Relaxed surfaces of Tl4Ca8FeTiTa10O39 (P1)

Miller indices refer to the conventional cell with roughly a = 7.7 Å, b = 7.7 Å, c = 15.0 Å, alpha = 90.0°, beta = 90.0°, gamma = 90.0°. A slab's termination, or an adsorbate's site, needn't be the most stable one. Unless it was free, the lattice is the bulk crystal's, which may come from another functional.

A (001) slab (8 Ca, 1 Fe, 39 O, 10 Ta, 1 Ti and 4 Tl atoms, net moment 4 μB), relaxed in r2SCAN with the first 51 atoms held:
63
Lattice="7.6799 0 0 -0.0557 7.6966 0 0 0 29.9546" pbc="T T F"
Ta 6.588 0.023 9.449
O 2.776 1.868 9.532
Ta 2.773 3.83 9.496
Ta 6.583 3.809 9.483
Ta 2.74 7.608 9.465
O 6.53 5.767 9.728
O 0.786 7.637 9.794
O 0.825 3.839 9.897
O 4.691 3.783 10.037
O 6.602 1.908 10.146
O 4.645 7.681 10.078
O 2.78 5.728 10.177
Ca 0.755 5.804 11.417
Ca 0.87 1.865 11.531
Ca 4.533 1.817 11.593
Ca 4.83 5.704 11.579
O 2.569 0.298 11.8
O 2.706 3.376 11.753
O 6.709 4.322 11.969
O 6.782 7.428 11.986
O 2.12 5.654 13.353
O 4.6 7.149 13.419
O 5.985 1.87 13.647
O 0.763 3.093 13.648
Ti 6.565 3.621 13.649
O 4.579 4.205 13.634
Fe 6.551 0.02 13.713
Ta 2.684 3.755 13.66
Ta 2.685 7.558 13.687
O 0.738 0.155 14.042
O 3.099 1.798 14.037
O 6.727 4.392 15.294
O 6.222 7.463 15.451
O 2.57 4.092 15.56
O 2.932 7.268 15.59
Ca 0.901 1.897 15.742
Ca 4.699 5.633 15.727
Ca 4.678 1.654 15.811
Ca 0.859 5.756 15.843
O 2.718 1.848 17.202
O 6.672 1.913 17.154
O 4.685 3.714 17.246
O 0.802 7.628 17.252
O 0.813 3.838 17.469
O 6.514 5.764 17.644
O 4.707 0.119 17.677
Ta 2.759 3.747 17.837
Ta 6.575 3.807 17.847
O 2.817 5.709 17.752
Ta 6.653 0.018 17.885
Ta 2.706 7.642 17.895
Tl 4.781 5.773 6.617
Tl 0.949 5.62 6.711
O 6.445 0.031 7.693
O 6.545 3.818 7.717
O 2.808 4.233 7.746
O 2.84 7.196 7.727
O 2.557 0.303 19.632
O 6.848 0.348 19.617
O 2.859 3.375 19.583
O 6.465 3.476 19.583
Tl 4.684 1.92 20.726
Tl 0.909 1.828 20.84

A (001) slab (8 Ca, 1 Fe, 39 O, 10 Ta, 1 Ti and 4 Tl atoms, net moment 4 μB), relaxed in r2SCAN with the first 18 atoms held:
63
Lattice="7.6799 0 0 -0.0557 7.6966 0 0 0 29.9546" pbc="T T F"
Tl 4.781 5.773 6.616
Tl 0.949 5.62 6.71
O 6.445 0.031 7.692
O 6.545 3.818 7.716
O 2.808 4.233 7.745
O 2.84 7.196 7.726
Ta 6.588 0.023 9.448
O 2.776 1.868 9.531
Ta 2.773 3.83 9.495
Ta 6.583 3.809 9.482
Ta 2.74 7.608 9.463
O 6.53 5.767 9.727
O 0.786 7.637 9.793
O 0.825 3.839 9.896
O 4.691 3.783 10.035
O 6.602 1.908 10.145
O 4.645 7.681 10.077
O 2.78 5.728 10.176
Ca 0.752 5.804 11.42
Ca 0.873 1.862 11.529
Ca 4.536 1.817 11.592
Ca 4.826 5.708 11.583
O 2.713 3.384 11.746
O 2.576 0.291 11.786
O 6.702 4.335 11.977
O 6.778 7.427 11.977
O 2.137 5.655 13.333
O 4.604 7.154 13.427
O 5.992 1.869 13.644
O 0.767 3.089 13.629
Fe 6.556 0.016 13.705
Ti 6.565 3.625 13.651
Ta 2.677 3.756 13.656
O 4.58 4.198 13.652
Ta 2.677 7.559 13.683
O 0.744 0.163 14.017
O 3.099 1.799 14.022
O 6.756 4.406 15.286
O 6.249 7.441 15.444
O 2.534 4.1 15.557
O 2.917 7.247 15.58
Ca 0.902 1.917 15.738
Ca 4.714 5.649 15.696
Ca 4.681 1.649 15.78
Ca 0.858 5.768 15.888
O 2.755 1.852 17.143
O 6.634 1.914 17.087
O 4.684 3.766 17.189
O 0.801 7.678 17.253
O 0.816 3.767 17.523
O 4.703 0.074 17.637
O 6.568 5.761 17.683
Ta 2.779 3.753 17.818
Ta 6.564 3.793 17.844
O 2.73 5.716 17.797
Ta 6.649 0.027 17.864
Ta 2.705 7.665 17.894
O 2.578 0.356 19.627
O 6.826 0.394 19.591
O 2.931 3.354 19.554
O 6.405 3.44 19.57
Tl 0.896 1.88 20.8
Tl 4.667 1.912 20.774

A (001) slab with H added as an adsorbate (8 Ca, 1 Fe, 1 H, 39 O, 10 Ta, 1 Ti and 4 Tl atoms, net moment 5 μB), relaxed in r2SCAN with the first 18 atoms held:
64
Lattice="7.6799 0 0 -0.0557 7.6966 0 0 0 29.9546" pbc="T T F"
Tl 4.781 5.773 6.616
Tl 0.949 5.62 6.71
O 6.445 0.031 7.692
O 6.545 3.818 7.716
O 2.808 4.233 7.745
O 2.84 7.196 7.726
Ta 6.588 0.023 9.448
O 2.776 1.868 9.531
Ta 2.773 3.83 9.495
Ta 6.583 3.809 9.482
Ta 2.74 7.608 9.463
O 6.53 5.767 9.727
O 0.786 7.637 9.793
O 0.825 3.839 9.896
O 4.691 3.783 10.035
O 6.602 1.908 10.145
O 4.645 7.681 10.077
O 2.78 5.728 10.176
Ca 0.72 5.837 11.432
Ca 0.839 1.816 11.531
Ca 4.565 1.817 11.562
Ca 4.862 5.754 11.577
O 2.591 0.303 11.826
O 2.705 3.366 11.765
O 6.764 7.426 11.893
O 6.69 4.318 11.985
O 2.097 5.629 13.392
O 4.55 7.038 13.494
O 0.753 3.068 13.648
Ta 2.655 3.742 13.626
Fe 6.522 0.055 13.706
O 5.96 1.879 13.663
Ti 6.539 3.625 13.656
O 4.548 4.177 13.681
Ta 2.688 7.567 13.713
O 0.813 0.113 14.094
O 3.089 1.811 14.084
O 6.741 4.439 15.272
O 2.484 4.13 15.613
Ca 4.742 5.676 15.647
O 6.235 7.459 15.626
Ca 0.859 1.814 15.685
Ca 0.776 5.867 15.707
O 2.965 7.291 15.663
Ca 4.686 1.618 15.808
O 6.715 1.95 17.095
O 4.653 3.677 17.113
O 2.603 1.886 17.231
O 0.793 7.553 17.281
Ta 2.716 3.808 17.596
O 0.773 3.989 17.579
O 6.33 5.759 17.744
O 4.662 0.313 17.815
Ta 6.513 3.789 17.84
Ta 6.554 7.684 17.8
O 2.934 5.718 17.876
Ta 2.688 7.65 17.91
O 2.922 3.424 19.538
O 6.87 0.376 19.555
O 6.321 3.406 19.556
O 2.481 0.289 19.659
H 3.016 4.198 20.104
Tl 4.823 1.582 20.634
Tl 0.844 1.687 20.834

A (001) slab with H added as an adsorbate (8 Ca, 1 Fe, 1 H, 39 O, 10 Ta, 1 Ti and 4 Tl atoms, net moment 5 μB), relaxed in r2SCAN with the first 18 atoms held:
64
Lattice="7.6799 0 0 -0.0557 7.6966 0 0 0 29.9546" pbc="T T F"
Tl 0.909 1.828 6.616
Tl 4.684 1.92 6.73
O 2.557 0.303 7.823
O 6.848 0.348 7.839
O 2.859 3.375 7.873
O 6.465 3.476 7.873
Ta 6.653 0.018 9.571
Ta 2.759 3.747 9.618
Ta 6.575 3.807 9.609
Ta 2.706 7.642 9.561
O 2.817 5.709 9.704
O 4.707 0.119 9.779
O 6.514 5.764 9.812
O 0.813 3.838 9.987
O 4.685 3.714 10.21
O 0.802 7.628 10.204
O 2.718 1.848 10.254
O 6.672 1.913 10.301
Ca 4.695 1.642 11.638
Ca 0.808 5.755 11.602
Ca 0.876 1.885 11.695
Ca 4.721 5.704 11.658
O 2.632 4.111 11.895
O 2.942 7.325 11.867
O 6.277 7.431 11.955
O 6.645 4.393 12.182
O 0.829 0.388 13.512
O 3.177 1.873 13.512
O 0.751 3.212 13.717
Fe 6.543 0.056 13.782
Ti 6.553 3.676 13.842
Ta 2.694 3.801 13.785
Ta 2.667 7.584 13.759
O 6.041 1.934 13.87
O 4.59 4.266 13.988
O 2.071 5.702 14.019
O 4.543 7.222 14.11
Ca 0.798 1.766 15.616
O 6.836 7.278 15.627
O 2.505 0.262 15.705
Ca 4.453 1.815 15.719
O 2.502 3.442 15.71
O 6.8 4.25 15.658
Ca 4.873 5.781 15.883
Ca 0.888 5.79 16.02
O 6.798 1.899 17.196
O 4.685 3.638 17.239
O 2.925 5.733 17.23
O 4.707 0.111 17.295
Ta 6.593 3.795 17.765
O 0.831 4.104 17.81
O 0.814 7.373 17.842
Ta 6.611 0.034 17.898
O 2.644 1.875 17.928
Ta 2.812 3.821 17.895
Ta 2.772 7.636 17.934
O 6.271 5.715 17.993
O 6.385 0.413 19.622
O 6.378 3.266 19.578
O 3.04 4.251 19.633
O 3.006 7.217 19.68
H 6.324 2.325 19.853
Tl 1.119 5.687 20.431
Tl 4.903 5.888 20.65

A (001) slab with H added as an adsorbate (8 Ca, 1 Fe, 1 H, 39 O, 10 Ta, 1 Ti and 4 Tl atoms, net moment 5 μB), relaxed in r2SCAN with the first 18 atoms held:
64
Lattice="7.6799 0 0 -0.0557 7.6966 0 0 0 29.9546" pbc="T T F"
Tl 0.909 1.828 6.616
Tl 4.684 1.92 6.73
O 2.557 0.303 7.823
O 6.848 0.348 7.839
O 2.859 3.375 7.873
O 6.465 3.476 7.873
Ta 6.653 0.018 9.571
Ta 2.759 3.747 9.618
Ta 6.575 3.807 9.609
Ta 2.706 7.642 9.561
O 2.817 5.709 9.704
O 4.707 0.119 9.779
O 6.514 5.764 9.812
O 0.813 3.838 9.987
O 4.685 3.714 10.21
O 0.802 7.628 10.204
O 2.718 1.848 10.254
O 6.672 1.913 10.301
Ca 4.698 1.639 11.649
Ca 0.795 5.755 11.597
Ca 0.868 1.9 11.692
Ca 4.723 5.676 11.655
O 2.632 4.128 11.893
O 2.96 7.31 11.903
O 6.26 7.416 11.98
O 6.668 4.387 12.121
O 0.839 0.397 13.504
O 3.175 1.872 13.531
O 0.769 3.203 13.688
Fe 6.545 0.072 13.799
O 6.032 1.935 13.832
Ti 6.525 3.686 13.797
Ta 2.662 3.81 13.781
Ta 2.656 7.59 13.766
O 4.587 4.283 13.927
O 2.064 5.711 14.069
O 4.525 7.277 14.205
O 6.808 4.232 15.535
Ca 0.718 1.844 15.647
O 6.896 7.427 15.647
Ca 4.486 1.84 15.685
O 2.545 3.438 15.72
O 2.439 0.283 15.781
Ca 4.897 5.729 15.871
Ca 0.779 5.777 16.069
O 2.911 5.738 17.228
O 4.703 0.145 17.263
O 4.699 3.613 17.307
O 6.849 1.899 17.421
O 6.358 5.733 17.708
O 0.831 4.09 17.811
Ta 2.728 7.675 17.806
O 2.597 1.883 17.921
Ta 2.796 3.835 17.881
Ta 6.568 3.79 17.969
Ta 6.503 7.693 17.961
O 0.83 7.333 18.059
O 3.006 4.221 19.644
O 3.291 7.372 19.64
O 6.13 0.007 19.684
O 6.387 3.782 19.745
H 4.199 7.662 19.871
Tl 0.91 5.63 20.378
Tl 4.789 5.164 21.036

A (001) slab with H added as an adsorbate (8 Ca, 1 Fe, 1 H, 39 O, 10 Ta, 1 Ti and 4 Tl atoms, net moment 5 μB), relaxed in r2SCAN with the first 18 atoms held:
64
Lattice="7.6799 0 0 -0.0557 7.6966 0 0 0 29.9546" pbc="T T F"
Tl 0.909 1.828 6.616
Tl 4.684 1.92 6.73
O 2.557 0.303 7.823
O 6.848 0.348 7.839
O 2.859 3.375 7.873
O 6.465 3.476 7.873
Ta 6.653 0.018 9.571
Ta 2.759 3.747 9.618
Ta 6.575 3.807 9.609
Ta 2.706 7.642 9.561
O 2.817 5.709 9.704
O 4.707 0.119 9.779
O 6.514 5.764 9.812
O 0.813 3.838 9.987
O 4.685 3.714 10.21
O 0.802 7.628 10.204
O 2.718 1.848 10.254
O 6.672 1.913 10.301
Ca 4.688 1.645 11.637
Ca 0.828 5.75 11.605
Ca 0.877 1.85 11.7
Ca 4.723 5.694 11.667
O 2.634 4.101 11.887
O 2.945 7.316 11.882
O 6.253 7.465 11.956
O 6.669 4.43 12.178
O 0.815 0.308 13.53
O 3.175 1.836 13.518
O 0.767 3.157 13.696
Fe 6.53 0.066 13.774
Ti 6.553 3.684 13.831
Ta 2.68 3.774 13.771
Ta 2.681 7.564 13.783
O 6.047 1.913 13.911
O 4.582 4.215 13.947
O 2.097 5.673 14.035
O 4.566 7.177 14.142
O 6.806 4.373 15.516
Ca 0.802 1.797 15.635
O 2.49 0.248 15.714
Ca 4.457 1.835 15.739
O 2.525 3.436 15.716
O 6.849 7.371 15.741
Ca 4.851 5.68 15.887
Ca 0.901 5.748 16.03
O 6.802 1.914 17.226
O 2.926 5.708 17.249
O 4.702 0.107 17.29
O 4.691 3.631 17.284
Ta 6.58 7.663 17.741
O 0.822 4.085 17.805
O 2.632 1.853 17.935
Ta 2.79 3.793 17.915
O 0.825 7.335 17.882
Ta 6.57 3.738 17.964
O 6.268 5.743 17.978
Ta 2.789 7.608 17.953
O 6.417 0.48 19.582
O 6.367 3.403 19.686
O 3.01 4.212 19.662
O 3.032 7.187 19.688
H 6.336 1.389 19.918
Tl 1.084 5.706 20.431
Tl 4.867 5.612 20.681

A (001) slab (8 Ca, 1 Fe, 39 O, 10 Ta, 1 Ti and 4 Tl atoms, net moment 4 μB), relaxed in r2SCAN with the first 18 atoms held:
63
Lattice="7.6799 0 0 -0.0557 7.6966 0 0 0 29.9546" pbc="T T F"
Tl 0.909 1.828 6.616
Tl 4.684 1.92 6.73
O 2.557 0.303 7.823
O 6.848 0.348 7.839
O 2.859 3.375 7.873
O 6.465 3.476 7.873
Ta 6.653 0.018 9.571
Ta 2.759 3.747 9.618
Ta 6.575 3.807 9.609
Ta 2.706 7.642 9.561
O 2.817 5.709 9.704
O 4.707 0.119 9.779
O 6.514 5.764 9.812
O 0.813 3.838 9.987
O 4.685 3.714 10.21
O 0.802 7.628 10.204
O 2.718 1.848 10.254
O 6.672 1.913 10.301
Ca 4.674 1.655 11.642
Ca 0.864 5.759 11.611
Ca 0.901 1.894 11.703
Ca 4.698 5.633 11.716
O 2.578 4.081 11.895
O 2.944 7.272 11.873
O 6.208 7.463 12.007
O 6.727 4.411 12.161
O 0.744 0.133 13.383
O 3.113 1.795 13.441
Fe 6.562 0.037 13.738
O 5.982 1.874 13.783
O 0.767 3.079 13.79
Ti 6.563 3.625 13.793
Ta 2.675 3.749 13.797
O 4.578 4.196 13.838
Ta 2.685 7.558 13.774
O 2.131 5.649 14.102
O 4.598 7.167 14.068
O 6.737 4.317 15.465
O 6.818 7.513 15.471
O 2.522 0.292 15.667
O 2.682 3.367 15.708
Ca 4.537 1.807 15.832
Ca 0.839 1.873 15.94
Ca 4.831 5.691 15.865
Ca 0.751 5.824 16.036
O 2.798 5.725 17.243
O 4.696 0.01 17.354
O 6.635 1.916 17.425
O 4.696 3.758 17.386
O 0.823 3.887 17.603
O 6.488 5.781 17.63
O 0.779 7.584 17.739
O 2.748 1.863 17.932
Ta 2.784 3.82 17.936
Ta 6.566 0.012 18.038
Ta 6.576 3.842 18.001
Ta 2.743 7.604 17.978
O 2.852 4.232 19.684
O 2.891 7.188 19.713
O 6.503 3.931 19.763
O 6.331 7.641 19.789
Tl 1.038 5.636 20.746
Tl 4.782 5.78 20.927
